Computed properties of ZrVRu2 (P4/mmm)

This crystal was built from ZrTaRu2 (P4/mmm; itself a constructed crystal) by replacing Ta by V.

Method
The DFT code relaxed the cell in r2SCAN, with the DFT code's soft PAW datasets, plane waves to 500 eV, Gaussian smearing of 0.1 eV. A copy was also relaxed with the hybrid HSE06.

Computing times, on virtual CPUs of a shared Intel Xeon server
Method | k-points | One run
r2SCAN | 12×12×6 | 34 s on 1 CPU
r2SCAN+SOC | 12×12×6 | 69 s on 1 CPU
HSE06 | 10×10×5 | 57 s on 2 CPUs
One run is the wall time to compute the 4-atom cell from scratch, at fixed geometry with those k-points, plus any analysis of its bands, orbitals and charges, which differs between methods.

The plasma energy is the unscreened one, from the bands' slopes on the Fermi surface, which was sampled on a fine grid of its own, and not on the k-mesh. It is not the plasmon's energy, which is shifted by transitions between bands. Among metals that have been measured, Drude fits to optical data mostly come within 10% of such values for simple and noble metals. They are up to about 40% lower for transition metals and their compounds, and lower still for strongly correlated ones. The mean over directions is a root mean square. The product ρλ of resistivity and mean free path follows from the Fermi surface alone, which was sampled on a fine grid of its own, and not on the k-mesh. It assumes one mean free path λ for all electrons, and gives neither ρ nor λ by itself. The smaller it is, the less resistivity a thin film's or wire's surfaces add. As a guide to real films it is rough: among metals that have been measured, fits to resistivity against thickness match it for some, and are larger for most, at times tenfold. The mean over directions is a harmonic one. HSE06 tends to make a metal's bands too wide and its moments too large, so a GGA is often nearer to measurement.

Properties
Method | Formation energy (eV/atom) | Volume per atom (Å³) | Drude plasma energy (mean over directions), in eV | Resistivity times mean free path, ρλ (mean over directions), in 10⁻¹⁶ Ω m²
r2SCAN | −0.409 | 15.33 | 4.31 | 9.49
HSE06 | −0.505 | 15.16 | n/a | n/a

It has no band gap in r2SCAN, and the states at the Fermi level are mainly V d and Ru d. It has none in HSE06 either. With a finer grid through the Fermi surface, r2SCAN gives a Drude plasma energy (mean over directions) of 4.42 eV.

Stability
At 0 K, PBEsol in a DFT program finds an imaginary vibration in a supercell of 128 atoms, which may only come from too few k-points, though HSE06 finds no imaginary vibration at the zone centre.

Structure
{"space_group": "P4/mmm (No. 123)", "abc_angstrom": [3.084, 3.084, 6.446], "angles": [90, 90, 90], "sites": [["Zr", "1a", 0, 0, 0], ["Ru", "2h", 0.5, 0.5, 0.2811], ["V", "1b", 0, 0, 0.5]]}